Relaxed surfaces of Ag2HgSiTeSe3 (Cm)

Miller indices refer to the conventional cell with roughly a = 8.6 Å, b = 8.5 Å, c = 7.4 Å, beta = 125.0°. A slab's termination, or an adsorbate's site, needn't be the most stable one. Unless it was free, the lattice is the bulk crystal's, which may come from another functional.

A (110) slab (16 Ag, 8 Hg, 24 Se, 8 Si and 8 Te atoms), relaxed in r2SCAN+rVV10 with the first 24 atoms held:
64
Lattice="7.2815 0 0 -2.4859 10.8393 0 0 0 35.8032" pbc="T T F"
Se 4.764 1.045 14.431
Se -0.12 6.465 14.431
Si 1.138 4.693 15.17
Si 3.536 10.113 15.17
Se 3.25 5.228 15.798
Se -1.634 10.648 15.798
Ag 4.671 3.061 16.055
Ag -0.213 8.481 16.055
Se -0.12 3.682 16.802
Se 2.278 9.102 16.802
Hg 1.268 1.601 17.902
Hg 3.666 7.021 17.902
Te 3.862 2.2 18.604
Te -1.022 7.619 18.604
Ag -0.213 4.966 19.05
Ag 2.185 10.385 19.05
Se 7.161 0.184 19.781
Se 2.278 5.604 19.781
Si 3.536 3.832 20.52
Si -1.347 9.252 20.52
Se 5.647 4.367 21.148
Se 0.764 9.787 21.148
Ag -0.213 2.2 21.406
Ag 2.185 7.62 21.406
Te 1.435 9.753 7.505
Te 6.07 4.581 7.604
Hg -0.785 8.575 8.339
Se 2.728 2.173 8.709
Ag 0.194 2.63 8.813
Ag 2.093 7.511 8.863
Si 3.743 0.413 9.64
Se 4.645 7.511 9.636
Si 5.888 5.533 9.821
Se 5.959 0.865 10.112
Se 0.822 5.987 10.474
Ag 2.269 3.768 10.66
Ag -2.27 9.934 11.158
Se 0.305 10.041 11.341
Se 4.744 4.472 11.502
Hg 6.159 2.296 12.428
Hg 1.472 7.564 12.502
Te 1.431 3.05 13.245
Te 3.932 8.521 13.257
Ag 2.235 0.374 13.626
Ag 4.669 5.821 13.688
Se 2.263 2.897 22.199
Se 4.64 8.352 22.201
Hg 3.686 0.829 23.12
Hg -1.267 6.254 23.137
Te 1.326 6.689 23.941
Te 6.281 1.254 23.971
Ag 1.987 4.041 24.597
Ag 4.694 9.477 24.634
Se 4.627 4.699 24.981
Se -0.051 10.16 25.05
Si 5.947 2.997 25.795
Si 0.981 8.263 25.921
Ag 2.307 1.587 26.283
Ag 5.492 6.534 26.434
Se 3.251 8.435 26.575
Se 0.639 3.491 26.742
Hg 2.834 10.781 27.231
Se 4.604 2.275 27.563
Se -0.06 7.696 27.773

A (111) slab (12 Ag, 6 Hg, 18 Se, 6 Si and 6 Te atoms), relaxed in r2SCAN+rVV10 with the first 16 atoms held:
48
Lattice="5.9264 0 0 2.7975 10.6429 0 0 0 33.6152" pbc="T T F"
Se 2.811 9.582 13.896
Si 4.154 7.784 14.215
Se 3.043 5.798 14.515
Ag 4.634 3.685 14.898
Te 2.535 1.893 15.424
Hg 6.929 10.342 15.888
Se 5.588 7.963 15.998
Ag 7.163 5.837 16.372
Se 5.757 3.826 17.243
Si 1.174 2.028 17.562
Se 0.063 0.042 17.863
Ag 4.451 8.572 18.245
Te 2.352 6.78 18.772
Hg 3.949 4.586 19.235
Se 2.608 2.207 19.346
Ag 4.183 0.081 19.72
Se 6.003 6.405 7.369
Se 5.562 10.065 7.478
Si 6.569 8.314 8.347
Te 5.45 2.358 8.707
Ag 7.03 4.567 8.874
Hg 1.588 0.702 9.423
Se 2.573 8.467 9.426
Ag 4.856 6.787 9.682
Se 3.16 4.841 10.394
Si 4.376 2.96 10.911
Ag 7.891 9.881 11.436
Se 3.217 1.084 11.537
Te 5.625 7.873 12.107
Hg 7.377 5.748 12.307
Se 5.839 3.393 12.604
Ag 1.098 1.139 13.125
Se 5.609 8.695 20.579
Si 6.946 6.882 20.918
Se 5.701 4.991 21.3
Ag 1.361 2.893 21.513
Te 5.339 0.984 22.131
Hg 3.807 9.418 22.575
Se 2.502 7.034 22.676
Ag 4.459 5.233 23.644
Se 2.748 3.024 23.745
Si 3.941 1.107 24.258
Ag 6.661 7.009 24.48
Se 5.702 9.696 24.531
Hg 6.685 3.701 25.302
Ag 0.941 0.064 25.619
Se 4.979 1.5 26.224
Te 5.198 5.719 26.254
